Relaxed structures from a DFT study of these cases:
- a single Ta adatom on α-cristobalite SiO2(101) with 4.9 single silanols per nm²
- a 2-atom Ta cluster on α-cristobalite SiO2(101) with 4.9 single silanols per nm²
- a 3-atom Ta cluster on α-cristobalite SiO2(101) with 4.9 single silanols per nm²
- a 4-atom Ta cluster on α-cristobalite SiO2(101) with 4.9 single silanols per nm²
- a 5-atom Ta cluster on α-cristobalite SiO2(101) with 4.9 single silanols per nm²
- a 6-atom Ta cluster on α-cristobalite SiO2(101) with 4.9 single silanols per nm²

They can include metastable forms and reference structures, such as a clean host or a free molecule. Learned potentials proposed many of the starting structures, and made any amorphous part.

A slab (H16O64Si32Ta3, net moment 1 μB), relaxed in PBEsol with the first 40 atoms held:
115
Lattice="12.8567 0 0 -2.0524 12.6918 0 0 0 26.8" pbc="T T F"
H 7.08 2.814 2
H 3.353 5.987 2
H -0.375 9.16 2
H 8.755 12.333 2
H 1.73 0.184 2.474
H 10.859 3.357 2.474
H 7.132 6.53 2.474
H 3.405 9.703 2.474
O 5.86 1.102 3.332
O 2.133 4.275 3.332
O 11.262 7.448 3.332
O 7.535 10.621 3.332
Si 6.589 2.542 3.355
Si 2.862 5.715 3.355
Si -0.866 8.888 3.355
Si 8.264 12.061 3.355
Si 2.254 0.294 3.843
O 9.267 0.518 3.774
Si 11.383 3.467 3.843
O 5.539 3.691 3.774
Si 7.656 6.64 3.843
O 1.812 6.864 3.774
Si 3.929 9.813 3.843
O 10.941 10.037 3.774
O 0 2.816 3.898
O 9.129 5.989 3.898
O 5.402 9.162 3.898
O 1.675 12.335 3.898
Si 5.232 0.017 4.345
O 2.383 1.84 4.29
Si 1.505 3.19 4.345
O 11.512 5.013 4.29
Si 10.634 6.363 4.345
O 7.785 8.186 4.29
Si 6.907 9.536 4.345
O 4.058 11.359 4.29
O 7.806 2.578 4.414
O 4.078 5.75 4.414
O 0.351 8.923 4.414
O 9.48 12.096 4.414
Si 9.109 1.715 4.871
O 10.41 2.68 4.881
Si 5.379 4.892 4.868
O 6.689 5.846 4.882
Si 1.657 8.062 4.871
O 2.96 9.025 4.881
Si 10.783 11.237 4.871
O -0.768 12.195 4.882
O 5.283 0.66 5.828
O 1.465 3.889 5.81
O 6.935 10.254 5.786
O 10.587 6.951 5.856
O 8.954 1.116 6.376
O 5.166 4.346 6.381
O 1.497 7.504 6.389
O 10.629 10.68 6.402
O 0.046 2.217 7.232
O 1.807 11.649 7.246
Si 4.624 0.394 7.275
Si 0.824 3.656 7.279
O 5.75 8.453 7.26
Si 6.346 9.962 7.253
Si 10.083 6.798 7.385
O 3.58 1.586 7.598
O 9.339 5.387 7.643
O 5.213 11.062 7.623
O -0.194 4.834 7.737
O 9.066 8.033 7.717
Si 9.419 1.311 7.928
Si 5.703 4.494 7.914
Si 2.057 7.679 7.912
Si -1.72 10.913 7.933
O 7.178 3.849 8.05
O 3.581 7.169 8.071
O 10.91 0.723 8.218
O -0.258 10.287 8.237
O 9.538 2.866 8.325
O 2.066 3.633 8.33
O 11.456 6.986 8.298
O 2.1 9.244 8.348
O 7.575 10.166 8.287
O -1.599 12.487 8.293
O 5.788 0.435 8.407
Si 12.451 1.169 8.39
O 5.869 6.04 8.38
Si 5.123 7.48 8.415
Si 1.311 10.648 8.436
Si 8.675 4.217 8.582
Si 3.345 2.732 8.728
Si 8.768 9.208 8.815
Si 5.025 12.207 8.768
O 8.381 0.475 8.866
O 4.654 3.685 8.871
O 1.159 6.788 8.918
Si -0.215 5.886 9.043
O 10.142 10.104 8.96
O -0.059 1.887 9.843
H 9.676 6.675 9.787
O 5.335 8.227 9.858
O 1.575 11.372 9.882
H -0.045 3.624 10.033
H 0.892 1.783 10.096
O 2.898 1.991 10.132
H 6.28 8.296 10.143
O 0.121 4.596 10.231
O 8.696 4.581 10.15
H 2.518 11.364 10.166
O 4.617 11.476 10.181
H 3.276 1.102 10.277
O 8.203 8.713 10.261
H 4.939 10.56 10.292
Ta 11.105 7.629 10.376
H 8.831 8.112 10.857
Ta 9.56 5.841 11.398
Ta -0.836 5.76 11.675

A slab (H16O64Si32Ta3, net moment 1 μB), relaxed in rev-vdW-DF2 with the first 40 atoms held:
115
Lattice="12.8567 0 0 -2.0524 12.6918 0 0 0 26.8" pbc="T T F"
H 7.08 2.814 2
H 3.353 5.987 2
H -0.375 9.16 2
H 8.755 12.333 2
H 1.73 0.184 2.474
H 10.859 3.357 2.474
H 7.132 6.53 2.474
H 3.405 9.703 2.474
O 5.86 1.102 3.332
O 2.133 4.275 3.332
O 11.262 7.448 3.332
O 7.535 10.621 3.332
Si 6.589 2.542 3.355
Si 2.862 5.715 3.355
Si -0.866 8.888 3.355
Si 8.264 12.061 3.355
Si 2.254 0.294 3.843
O 9.267 0.518 3.774
Si 11.383 3.467 3.843
O 5.539 3.691 3.774
Si 7.656 6.64 3.843
O 1.812 6.864 3.774
Si 3.929 9.813 3.843
O 10.941 10.037 3.774
O 0 2.816 3.898
O 9.129 5.989 3.898
O 5.402 9.162 3.898
O 1.675 12.335 3.898
Si 5.232 0.017 4.345
O 2.383 1.84 4.29
Si 1.505 3.19 4.345
O 11.512 5.013 4.29
Si 10.634 6.363 4.345
O 7.785 8.186 4.29
Si 6.907 9.536 4.345
O 4.058 11.359 4.29
O 7.806 2.578 4.414
O 4.078 5.75 4.414
O 0.351 8.923 4.414
O 9.48 12.096 4.414
Si 9.106 1.714 4.877
O 10.415 2.676 4.891
Si 5.376 4.887 4.87
O 6.689 5.845 4.891
Si 1.655 8.061 4.867
O 2.962 9.025 4.891
Si 10.78 11.233 4.875
O -0.766 12.192 4.894
O 5.261 0.65 5.841
O 1.468 3.87 5.823
O 6.938 10.243 5.8
O 10.665 6.975 5.857
O 8.921 1.128 6.386
O 5.143 4.299 6.365
O 1.468 7.466 6.364
O 10.595 10.649 6.393
O 5.721 8.429 7.246
Si 4.61 0.368 7.297
O 0.1 2.148 7.262
Si 0.83 3.62 7.296
Si 10.054 6.712 7.333
Si 6.336 9.933 7.264
O 1.813 11.608 7.272
O 9.29 5.284 7.377
O 3.555 1.548 7.651
O -0.218 4.775 7.743
O 9.028 7.93 7.689
O 5.216 11.042 7.654
Si 9.42 1.296 7.934
Si 5.714 4.437 7.888
Si 2.067 7.604 7.874
Si -1.725 10.834 7.922
O 7.177 3.746 7.996
O 3.586 7.054 7.992
O 10.908 0.669 8.15
O -0.258 10.18 8.16
O 5.924 5.993 8.313
O 2.138 9.172 8.317
O 7.559 10.083 8.328
O -1.601 12.401 8.328
O 5.781 0.41 8.429
Si 12.45 1.093 8.396
O 9.557 2.847 8.381
O 2.066 3.622 8.36
Si 5.117 7.402 8.37
Si 1.307 10.557 8.418
Si 8.67 4.213 8.456
O 11.266 6.775 8.46
Si 3.344 2.722 8.767
Si 8.759 9.101 8.795
Si 5.027 12.194 8.798
O 8.388 0.463 8.882
O 4.67 3.662 8.874
O 1.154 6.706 8.852
O 10.144 9.99 8.941
Si -0.24 5.836 9.062
O 5.271 8.105 9.846
O -0.167 1.787 9.881
O 1.489 11.23 9.902
O 8.664 4.834 9.954
H -0.254 3.621 10.146
H 0.753 1.695 10.211
O 2.923 2.043 10.208
H 9.248 5.631 10.17
H 6.19 8.101 10.195
O 8.249 8.484 10.221
O 4.646 11.482 10.229
O -0.044 4.584 10.264
H 2.402 11.21 10.254
H 5.014 10.594 10.387
H 3.402 1.24 10.474
Ta 11.343 7.79 10.479
H 8.87 7.739 10.566
Ta -0.269 6.083 11.774
Ta 10.246 6.512 12.275

A slab (H16O64Si32Ta4), relaxed in r2SCAN+rVV10 with the first 40 atoms held:
116
Lattice="12.8567 0 0 -2.0524 12.6918 0 0 0 26.8" pbc="T T F"
H 7.08 2.814 2
H 3.353 5.987 2
H -0.375 9.16 2
H 8.755 12.333 2
H 1.73 0.184 2.474
H 10.859 3.357 2.474
H 7.132 6.53 2.474
H 3.405 9.703 2.474
O 5.86 1.102 3.332
O 2.133 4.275 3.332
O 11.262 7.448 3.332
O 7.535 10.621 3.332
Si 6.589 2.542 3.355
Si 2.862 5.715 3.355
Si -0.866 8.888 3.355
Si 8.264 12.061 3.355
Si 2.254 0.294 3.843
O 9.267 0.518 3.774
Si 11.383 3.467 3.843
O 5.539 3.691 3.774
Si 7.656 6.64 3.843
O 1.812 6.864 3.774
Si 3.929 9.813 3.843
O 10.941 10.037 3.774
O 0 2.816 3.898
O 9.129 5.989 3.898
O 5.402 9.162 3.898
O 1.675 12.335 3.898
Si 5.232 0.017 4.345
O 2.383 1.84 4.29
Si 1.505 3.19 4.345
O 11.512 5.013 4.29
Si 10.634 6.363 4.345
O 7.785 8.186 4.29
Si 6.907 9.536 4.345
O 4.058 11.359 4.29
O 7.806 2.578 4.414
O 4.078 5.75 4.414
O 0.351 8.923 4.414
O 9.48 12.096 4.414
Si 9.099 1.718 4.842
Si 5.381 4.894 4.845
Si 10.773 11.237 4.849
O 10.408 2.667 4.871
O 6.682 5.851 4.865
Si 1.652 8.066 4.858
O 2.955 9.023 4.865
O -0.773 12.185 4.87
O 5.227 0.655 5.824
O 10.674 6.985 5.833
O 6.956 10.204 5.814
O 1.578 3.781 5.856
O 8.829 1.125 6.319
O 5.223 4.307 6.34
O 10.514 10.647 6.329
O 1.489 7.505 6.366
O 9.314 5.236 7.249
O 5.61 8.445 7.185
Si 4.694 0.415 7.326
Si 10.073 6.667 7.292
Si 6.366 9.87 7.27
O 0.305 2.07 7.353
Si 1.051 3.51 7.367
O 1.911 11.667 7.411
O 10.973 0.623 7.739
O -0.018 4.682 7.719
O 9.024 7.827 7.689
O 5.307 11.005 7.719
Si 9.501 1.262 7.782
O 3.712 1.596 7.767
Si 5.751 4.513 7.847
O -0.247 10.139 7.823
Si -1.732 10.767 7.822
Si 2.018 7.683 7.89
O 7.215 3.85 8.106
O 3.508 7.081 8.065
O 9.611 2.806 8.23
O 5.906 6.072 8.246
O 5.996 0.459 8.298
Si 12.434 0.997 8.319
Si 5.052 7.439 8.333
O 2.117 9.232 8.34
O -1.607 12.312 8.29
Si 8.78 4.181 8.358
O 11.256 6.674 8.39
O 7.553 9.895 8.364
Si 1.211 10.572 8.382
O 2.205 3.574 8.5
Si 5.188 12.244 8.739
O 8.58 0.432 8.828
Si -0.26 5.863 8.795
O 1.009 6.863 8.849
Si 8.84 9.01 8.777
O 10.158 9.943 8.829
O 4.748 3.754 8.857
Si 3.4 2.572 9.071
H 2.069 0.441 9.435
O 2.118 1.321 9.847
O 12.221 1.559 9.824
O 5.251 8.161 9.787
O 8.951 4.798 9.856
O 0.985 11.15 9.873
H 6.144 8.107 10.156
O 8.439 8.391 10.229
H 0.215 1.671 10.27
H 9.821 4.695 10.263
O -0.608 5.277 10.275
H 4.903 10.642 10.306
O 4.866 11.612 10.252
H 1.576 11.804 10.347
H 8.923 7.62 10.539
Ta 5.505 2.692 10.69
H 0.08 4.794 10.739
Ta 5.596 0.311 11.609
Ta 3.348 1.551 11.55
Ta 5.256 2.273 13.208

A slab (H16O64Si32Ta4), relaxed in r2SCAN+rVV10 with the first 40 atoms held:
116
Lattice="12.8567 0 0 -2.0524 12.6918 0 0 0 26.8" pbc="T T F"
H 7.08 2.814 2
H 3.353 5.987 2
H -0.375 9.16 2
H 8.755 12.333 2
H 1.73 0.184 2.474
H 10.859 3.357 2.474
H 7.132 6.53 2.474
H 3.405 9.703 2.474
O 5.86 1.102 3.332
O 2.133 4.275 3.332
O 11.262 7.448 3.332
O 7.535 10.621 3.332
Si 6.589 2.542 3.355
Si 2.862 5.715 3.355
Si -0.866 8.888 3.355
Si 8.264 12.061 3.355
Si 2.254 0.294 3.843
O 9.267 0.518 3.774
Si 11.383 3.467 3.843
O 5.539 3.691 3.774
Si 7.656 6.64 3.843
O 1.812 6.864 3.774
Si 3.929 9.813 3.843
O 10.941 10.037 3.774
O 0 2.816 3.898
O 9.129 5.989 3.898
O 5.402 9.162 3.898
O 1.675 12.335 3.898
Si 5.232 0.017 4.345
O 2.383 1.84 4.29
Si 1.505 3.19 4.345
O 11.512 5.013 4.29
Si 10.634 6.363 4.345
O 7.785 8.186 4.29
Si 6.907 9.536 4.345
O 4.058 11.359 4.29
O 7.806 2.578 4.414
O 4.078 5.75 4.414
O 0.351 8.923 4.414
O 9.48 12.096 4.414
Si 9.104 1.721 4.844
Si 10.776 11.24 4.828
O 10.411 2.669 4.868
Si 5.378 4.893 4.854
O 6.682 5.845 4.865
Si 1.644 8.062 4.853
O 2.952 9.015 4.867
O -0.773 12.189 4.869
O 1.568 3.797 5.838
O 10.618 7.03 5.826
O 7 10.167 5.822
O 5.288 0.615 5.851
O 8.891 1.146 6.341
O 1.404 7.485 6.342
O 10.531 10.624 6.292
O 5.198 4.313 6.352
O 5.692 8.357 7.189
Si 4.748 0.301 7.34
O 0.339 2.029 7.338
Si 1.05 3.478 7.331
O 9.466 5.238 7.284
Si 10.137 6.723 7.343
Si 6.433 9.788 7.278
O 1.967 11.552 7.319
O 5.345 10.943 7.648
O -0.027 4.602 7.74
Si -1.675 10.742 7.748
O 11.023 0.636 7.836
Si 9.547 1.27 7.812
O 3.712 1.447 7.781
O 3.519 6.975 7.812
Si 2.029 7.577 7.833
O -0.196 10.099 7.777
O 7.287 3.87 7.939
Si 5.786 4.461 7.855
O 9.121 7.807 7.944
Si 12.527 0.961 8.344
O 9.625 2.8 8.317
Si 8.81 4.201 8.335
O 5.864 6 8.329
O 11.416 6.735 8.329
Si 5.007 7.371 8.285
O 2.131 9.113 8.339
Si 1.28 10.481 8.311
O -1.536 12.273 8.26
O 5.976 0.292 8.413
O 2.266 3.531 8.386
O 7.591 9.836 8.393
Si 5.247 12.13 8.724
O 8.616 0.376 8.814
Si -0.218 5.808 8.799
O 10.235 9.952 8.791
Si 3.551 2.659 8.854
O 4.85 3.612 8.852
O 1.117 6.72 8.855
Si 8.77 8.913 9.146
O 4.932 8.118 9.729
O 12.585 1.583 9.842
O 8.847 4.881 9.824
O 1.267 11.19 9.78
H 7.89 6.737 9.872
O 7.61 7.66 10.019
H 9.722 4.964 10.228
H 5.805 8.076 10.161
O 5.297 11.45 10.239
O -0.644 5.214 10.254
O 3.382 2.099 10.357
H 4.789 10.634 10.358
H 2.891 1.283 10.48
H -0.212 4.405 10.544
H 1.033 10.663 10.547
H 12.313 0.989 10.563
Ta 10.11 10.543 10.838
Ta 7.608 11.11 10.892
Ta 8.402 8.805 11.679
Ta 8.841 11.04 13.071

A slab (H16O64Si32Ta4), relaxed in r2SCAN+rVV10 with the first 40 atoms held:
116
Lattice="12.8567 0 0 -2.0524 12.6918 0 0 0 26.8" pbc="T T F"
H 7.08 2.814 2
H 3.353 5.987 2
H -0.375 9.16 2
H 8.755 12.333 2
H 1.73 0.184 2.474
H 10.859 3.357 2.474
H 7.132 6.53 2.474
H 3.405 9.703 2.474
O 5.86 1.102 3.332
O 2.133 4.275 3.332
O 11.262 7.448 3.332
O 7.535 10.621 3.332
Si 6.589 2.542 3.355
Si 2.862 5.715 3.355
Si -0.866 8.888 3.355
Si 8.264 12.061 3.355
Si 2.254 0.294 3.843
O 9.267 0.518 3.774
Si 11.383 3.467 3.843
O 5.539 3.691 3.774
Si 7.656 6.64 3.843
O 1.812 6.864 3.774
Si 3.929 9.813 3.843
O 10.941 10.037 3.774
O 0 2.816 3.898
O 9.129 5.989 3.898
O 5.402 9.162 3.898
O 1.675 12.335 3.898
Si 5.232 0.017 4.345
O 2.383 1.84 4.29
Si 1.505 3.19 4.345
O 11.512 5.013 4.29
Si 10.634 6.363 4.345
O 7.785 8.186 4.29
Si 6.907 9.536 4.345
O 4.058 11.359 4.29
O 7.806 2.578 4.414
O 4.078 5.75 4.414
O 0.351 8.923 4.414
O 9.48 12.096 4.414
Si 5.373 4.889 4.847
Si 1.644 8.069 4.84
Si 9.107 1.722 4.852
O 10.408 2.681 4.867
O 6.682 5.84 4.872
O 2.956 9.012 4.867
Si 10.776 11.234 4.866
O -0.774 12.19 4.862
O 5.301 0.668 5.817
O 1.536 3.852 5.821
O 10.667 6.953 5.831
O 6.958 10.159 5.836
O 5.154 4.269 6.324
O 1.367 7.513 6.329
O 8.935 1.193 6.372
O 10.583 10.683 6.374
O 0.172 2.129 7.221
O 1.865 11.633 7.203
Si 4.667 0.371 7.264
Si 0.944 3.544 7.285
Si 10.122 6.878 7.336
O 5.644 8.523 7.378
Si 6.425 9.947 7.35
O 9.229 5.518 7.547
O 3.615 1.542 7.619
O 9.239 8.174 7.6
O -0.095 4.696 7.74
O 5.386 11.153 7.676
Si 5.671 4.463 7.839
O 3.49 7.056 7.76
Si 2.023 7.697 7.792
Si 9.456 1.393 7.892
Si -1.728 10.867 7.891
O 7.176 3.879 7.996
O -0.237 10.25 8.02
O 10.928 0.781 8.102
O 5.778 6.026 8.218
O 2.15 9.238 8.247
O 9.568 2.968 8.308
O 11.407 6.825 8.311
Si 4.944 7.426 8.337
Si 1.299 10.607 8.328
O -1.579 12.441 8.263
O 5.825 0.409 8.391
Si 12.483 1.112 8.365
O 2.129 3.564 8.381
Si 8.669 4.296 8.418
O 7.602 10.03 8.447
H 7.367 6.993 8.668
Si 3.415 2.666 8.763
O 4.706 3.643 8.843
Si -0.192 5.941 8.755
O 1.116 6.864 8.837
Si 5.117 12.293 8.787
O 8.412 0.642 8.869
Si 8.736 8.94 9.005
O 10.157 10.159 8.974
O 7.514 7.623 9.387
O -0.201 1.81 9.829
O 1.469 11.309 9.794
O 4.774 7.921 9.869
O 8.693 4.85 10.001
H 0.698 1.833 10.183
O 3.062 1.957 10.184
H 2.315 11.16 10.234
O 4.781 11.666 10.249
H 3.355 1.045 10.299
O -0.383 5.428 10.319
H 5.623 7.971 10.327
H -0.72 4.535 10.461
H 8.586 4.18 10.688
H 5.428 11.081 10.651
Ta 9.072 7.05 10.858
Ta 10.223 9.454 11.074
Ta 11.523 7.312 11.519
Ta 9.679 7.913 13.14

A slab (H16O64Si32Ta4), relaxed in r2SCAN+rVV10 with the first 40 atoms held:
116
Lattice="12.8567 0 0 -2.0524 12.6918 0 0 0 26.8" pbc="T T F"
H 7.08 2.814 2
H 3.353 5.987 2
H -0.375 9.16 2
H 8.755 12.333 2
H 1.73 0.184 2.474
H 10.859 3.357 2.474
H 7.132 6.53 2.474
H 3.405 9.703 2.474
O 5.86 1.102 3.332
O 2.133 4.275 3.332
O 11.262 7.448 3.332
O 7.535 10.621 3.332
Si 6.589 2.542 3.355
Si 2.862 5.715 3.355
Si -0.866 8.888 3.355
Si 8.264 12.061 3.355
Si 2.254 0.294 3.843
O 9.267 0.518 3.774
Si 11.383 3.467 3.843
O 5.539 3.691 3.774
Si 7.656 6.64 3.843
O 1.812 6.864 3.774
Si 3.929 9.813 3.843
O 10.941 10.037 3.774
O 0 2.816 3.898
O 9.129 5.989 3.898
O 5.402 9.162 3.898
O 1.675 12.335 3.898
Si 5.232 0.017 4.345
O 2.383 1.84 4.29
Si 1.505 3.19 4.345
O 11.512 5.013 4.29
Si 10.634 6.363 4.345
O 7.785 8.186 4.29
Si 6.907 9.536 4.345
O 4.058 11.359 4.29
O 7.806 2.578 4.414
O 4.078 5.75 4.414
O 0.351 8.923 4.414
O 9.48 12.096 4.414
Si 9.103 1.72 4.845
Si 5.372 4.891 4.83
Si 1.646 8.065 4.838
O 10.41 2.668 4.865
O 6.675 5.846 4.868
O 2.955 9.015 4.863
Si 10.783 11.239 4.855
O -0.775 12.199 4.861
O 5.277 0.681 5.819
O 1.557 3.802 5.849
O 10.707 7.009 5.824
O 6.897 10.092 5.864
O 8.891 1.127 6.33
O 5.128 4.25 6.289
O 1.424 7.454 6.305
O 10.626 10.681 6.362
Si 4.706 0.383 7.291
O 9.398 5.308 7.256
Si 10.146 6.743 7.318
O 1.896 11.661 7.253
Si 1.023 3.652 7.365
Si 6.362 9.899 7.371
O 0.283 2.219 7.477
O 5.563 8.5 7.542
O 3.64 1.525 7.724
O 7.313 3.792 7.707
Si 5.84 4.411 7.724
O 9.091 7.928 7.665
O 5.36 11.114 7.719
Si 9.522 1.31 7.807
O 0.101 4.889 7.766
Si 2.003 7.685 7.787
O 10.997 0.663 7.857
O 3.441 6.933 7.883
Si -1.657 10.857 7.871
O -0.175 10.228 8.009
O 5.908 5.976 8.108
O 2.278 9.246 8.095
O 9.68 2.867 8.206
Si 8.772 4.213 8.261
Si 4.949 7.245 8.331
Si 1.369 10.563 8.322
O -1.547 12.416 8.294
O 5.9 0.438 8.378
Si 12.468 1.066 8.399
O 2.298 3.676 8.421
O 11.279 6.769 8.449
O 7.593 9.949 8.412
O 8.531 0.554 8.842
Si 3.585 2.75 8.752
O 4.955 3.577 8.787
O 0.889 7.154 8.825
Si 8.908 9.078 8.789
O 10.198 10.052 8.849
Si 5.17 12.302 8.801
Si -0.337 5.848 9.058
H 11.391 3.632 9.495
O 11.352 4.548 9.819
O 8.601 4.774 9.77
O 1.522 11.103 9.844
O 12.277 1.621 9.911
O 4.893 7.503 9.979
H 9.466 4.864 10.2
H 0.105 2.163 10.349
O 3.225 2.313 10.307
O 8.572 8.457 10.253
H 2.384 11.008 10.264
O 4.832 11.723 10.283
H 5.754 7.671 10.392
H 9.239 7.899 10.663
H 5.561 11.444 10.841
H 3.932 1.952 10.852
Ta 2.13 4.392 10.937
Ta 1.061 6.994 10.994
Ta 3.404 6.413 11.419
Ta -0.229 4.944 11.464

A slab (H16O64Si32Ta4), relaxed in r2SCAN+rVV10 with the first 40 atoms held:
116
Lattice="12.8567 0 0 -2.0524 12.6918 0 0 0 26.8" pbc="T T F"
H 7.08 2.814 2
H 3.353 5.987 2
H -0.375 9.16 2
H 8.755 12.333 2
H 1.73 0.184 2.474
H 10.859 3.357 2.474
H 7.132 6.53 2.474
H 3.405 9.703 2.474
O 5.86 1.102 3.332
O 2.133 4.275 3.332
O 11.262 7.448 3.332
O 7.535 10.621 3.332
Si 6.589 2.542 3.355
Si 2.862 5.715 3.355
Si -0.866 8.888 3.355
Si 8.264 12.061 3.355
Si 2.254 0.294 3.843
O 9.267 0.518 3.774
Si 11.383 3.467 3.843
O 5.539 3.691 3.774
Si 7.656 6.64 3.843
O 1.812 6.864 3.774
Si 3.929 9.813 3.843
O 10.941 10.037 3.774
O 0 2.816 3.898
O 9.129 5.989 3.898
O 5.402 9.162 3.898
O 1.675 12.335 3.898
Si 5.232 0.017 4.345
O 2.383 1.84 4.29
Si 1.505 3.19 4.345
O 11.512 5.013 4.29
Si 10.634 6.363 4.345
O 7.785 8.186 4.29
Si 6.907 9.536 4.345
O 4.058 11.359 4.29
O 7.806 2.578 4.414
O 4.078 5.75 4.414
O 0.351 8.923 4.414
O 9.48 12.096 4.414
Si 9.1 1.718 4.847
Si 5.386 4.899 4.837
O 10.408 2.668 4.868
O 6.679 5.861 4.86
Si 1.649 8.065 4.862
O 2.954 9.019 4.864
Si 10.773 11.238 4.851
O -0.77 12.18 4.868
O 5.2 0.648 5.825
O 10.651 6.98 5.831
O 6.936 10.195 5.818
O 1.611 3.777 5.853
O 8.847 1.15 6.34
O 5.275 4.312 6.333
O 10.5 10.672 6.337
O 1.464 7.518 6.374
O 0.269 2.024 7.23
O 9.196 5.265 7.224
O 5.505 8.512 7.211
Si 4.64 0.383 7.31
Si 1.028 3.457 7.332
Si 10.014 6.67 7.274
Si 6.311 9.916 7.271
O 1.95 11.593 7.409
O -0.058 4.624 7.649
O 8.992 7.854 7.659
O 5.303 11.108 7.684
Si 9.459 1.314 7.827
O 3.598 1.513 7.751
Si 11.075 10.792 7.843
O 10.929 0.684 7.869
Si 5.703 4.55 7.864
Si 1.94 7.651 7.921
O -0.292 10.176 7.851
O 3.441 7.078 8.102
O 5.841 6.113 8.239
O 5.954 0.513 8.281
Si 12.435 1.043 8.319
O 9.55 2.865 8.262
O 7.151 3.879 8.266
Si 4.978 7.477 8.346
O -1.668 12.326 8.338
Si 8.736 4.248 8.404
O 11.204 6.629 8.363
O 2.018 9.187 8.421
O 7.495 9.902 8.371
Si 1.175 10.566 8.404
O 2.12 3.47 8.526
O 4.668 3.732 8.775
Si -0.332 5.772 8.751
O 0.925 6.788 8.838
Si 8.787 9.014 8.767
O 10.099 9.955 8.829
Si 5.136 12.283 8.787
O 8.508 0.51 8.869
Si 3.393 2.536 9.055
H 2.153 0.336 9.738
O 12.415 1.756 9.779
O 9.012 4.935 9.85
O 5.186 8.196 9.802
O 0.958 11.221 9.866
O 2.164 1.264 10.044
H 0.459 1.687 10.162
Ta 5.792 2.299 10.221
H 9.926 4.896 10.169
O -0.716 5.077 10.177
H 6.081 8.141 10.166
O 8.394 8.349 10.201
H 4.848 10.497 10.162
O 4.851 11.471 10.214
H -0.421 4.167 10.296
H 8.792 7.501 10.422
H 1.631 11.764 10.37
Ta 3.625 1.671 11.524
Ta 5.689 0.146 11.653
Ta 5.884 2.427 12.725

A slab (H16O64Si32Ta4), relaxed in r2SCAN+rVV10 with the first 40 atoms held:
116
Lattice="12.8567 0 0 -2.0524 12.6918 0 0 0 26.8" pbc="T T F"
H 7.08 2.814 2
H 3.353 5.987 2
H -0.375 9.16 2
H 8.755 12.333 2
H 1.73 0.184 2.474
H 10.859 3.357 2.474
H 7.132 6.53 2.474
H 3.405 9.703 2.474
O 5.86 1.102 3.332
O 2.133 4.275 3.332
O 11.262 7.448 3.332
O 7.535 10.621 3.332
Si 6.589 2.542 3.355
Si 2.862 5.715 3.355
Si -0.866 8.888 3.355
Si 8.264 12.061 3.355
Si 2.254 0.294 3.843
O 9.267 0.518 3.774
Si 11.383 3.467 3.843
O 5.539 3.691 3.774
Si 7.656 6.64 3.843
O 1.812 6.864 3.774
Si 3.929 9.813 3.843
O 10.941 10.037 3.774
O 0 2.816 3.898
O 9.129 5.989 3.898
O 5.402 9.162 3.898
O 1.675 12.335 3.898
Si 5.232 0.017 4.345
O 2.383 1.84 4.29
Si 1.505 3.19 4.345
O 11.512 5.013 4.29
Si 10.634 6.363 4.345
O 7.785 8.186 4.29
Si 6.907 9.536 4.345
O 4.058 11.359 4.29
O 7.806 2.578 4.414
O 4.078 5.75 4.414
O 0.351 8.923 4.414
O 9.48 12.096 4.414
Si 9.1 1.721 4.832
Si 5.376 4.894 4.842
O 10.409 2.67 4.867
O 6.683 5.843 4.867
Si 1.65 8.065 4.853
O 2.955 9.017 4.865
Si 10.773 11.236 4.857
O -0.775 12.187 4.866
O 5.311 0.639 5.827
O 1.582 3.796 5.844
O 10.704 6.965 5.84
O 6.891 10.201 5.827
O 8.849 1.128 6.305
O 5.159 4.319 6.337
O 1.468 7.48 6.349
O 10.532 10.669 6.35
O 1.974 11.521 7.224
Si 4.76 0.266 7.292
O 0.311 2.007 7.273
Si 1.03 3.449 7.316
O 9.461 5.196 7.332
Si 10.171 6.644 7.325
O 5.724 8.42 7.287
Si 6.407 9.901 7.343
O 3.671 1.419 7.668
O -0.028 4.584 7.747
O 9.098 7.769 7.731
O 10.988 0.613 7.757
Si 9.505 1.238 7.76
O 7.29 3.806 7.826
Si 5.814 4.444 7.807
O -0.219 10.162 7.822
Si -1.711 10.762 7.848
O 3.553 7.036 7.945
Si 2.05 7.62 7.855
O 5.4 10.994 7.94
Si 12.462 0.979 8.313
O 9.641 2.766 8.294
Si 8.785 4.141 8.349
O 5.898 5.977 8.304
Si 5.078 7.373 8.333
O 2.108 9.151 8.347
O 7.686 9.902 8.329
Si 1.27 10.537 8.309
O 5.929 0.33 8.393
O 2.236 3.456 8.413
O 11.389 6.686 8.39
O -1.618 12.293 8.365
Si 3.568 2.615 8.733
O 8.571 0.439 8.807
O 4.878 3.561 8.809
Si -0.188 5.79 8.809
O 1.114 6.742 8.838
Si 8.906 8.971 8.796
O 10.239 9.882 8.856
Si 5.054 12.097 9.148
O 12.454 1.601 9.812
O 8.808 4.8 9.834
O 5.114 8.043 9.827
O 1.185 11.26 9.76
H 4.16 9.907 9.853
H 12.221 2.525 9.953
O 3.875 10.828 10.002
O -0.406 5.041 10.233
H 5.991 8.149 10.22
O 8.487 8.339 10.238
H 2.061 11.253 10.185
O 3.612 1.975 10.262
H 3.03 1.224 10.444
H 8.783 7.44 10.414
H 8.554 4.203 10.561
Ta 8.427 1.016 10.873
Ta 5.918 1.567 10.913
H -0.541 5.553 11.032
Ta 4.671 11.946 11.672
Ta 7.131 1.477 13.099
